Relaxed surfaces of AsTlAl2S2 (P-4m2)

Miller indices refer to the conventional cell with roughly a = 3.8 Å, c = 9.2 Å. A slab's termination, or an adsorbate's site, needn't be the most stable one. Unless it was free, the lattice is the bulk crystal's, which may come from another functional.

A (001) slab (8 Al, 4 As, 8 S and 4 Tl atoms), relaxed in r2SCAN+rVV10:
24
Lattice="5.3617 0 0 0 5.3617 0 0 0 33.5806" pbc="T T F"
Tl 0 0 7.597
S 2.681 0 9.199
S 0 2.681 9.199
Al 3.976 1.386 10.52
Al 1.386 3.976 10.52
As 0 0 11.939
As 2.681 2.681 12.049
Al 1.315 1.315 13.466
Al 4.047 4.047 13.466
S 2.681 0 14.784
S 0 2.681 14.784
Tl 2.681 2.681 16.719
Tl 0 0 16.862
S 2.681 0 18.796
S 0 2.681 18.796
Al 3.996 1.366 20.115
Al 1.366 3.996 20.115
As 0 0 21.532
As 2.681 2.681 21.642
Al 1.295 1.295 23.061
Al 4.067 4.067 23.061
S 2.681 0 24.381
S 0 2.681 24.381
Tl 2.681 2.681 25.984

A (001) slab (12 Al, 6 As, 12 S and 6 Tl atoms), relaxed in r2SCAN+rVV10 with the first 14 atoms held:
36
Lattice="5.3617 0 0 0 5.3617 0 0 0 43.1709" pbc="T T F"
Tl 0 0 16.79
Tl 2.681 2.681 16.79
S 2.681 0 18.793
S 0 2.681 18.793
Al 4.021 1.34 20.112
Al 1.34 4.021 20.112
As 0 0 21.585
As 2.681 2.681 21.585
Al 1.34 1.34 23.059
Al 4.021 4.021 23.059
S 2.681 0 24.377
S 0 2.681 24.377
Tl 0 0 26.381
Tl 2.681 2.681 26.381
Tl 0 0 7.598
S 2.681 0 9.201
S 0 2.681 9.201
Al 3.977 1.385 10.521
Al 1.385 3.977 10.521
As 0 0 11.946
As 2.681 2.681 12.045
Al 1.32 1.32 13.468
Al 4.042 4.042 13.468
S 2.681 0 14.787
S 0 2.681 14.787
S 2.681 0 28.384
S 0 2.681 28.384
Al 4.001 1.361 29.703
Al 1.361 4.001 29.703
As 0 0 31.126
As 2.681 2.681 31.225
Al 1.296 1.296 32.65
Al 4.065 4.065 32.65
S 2.681 0 33.97
S 0 2.681 33.97
Tl 2.681 2.681 35.573
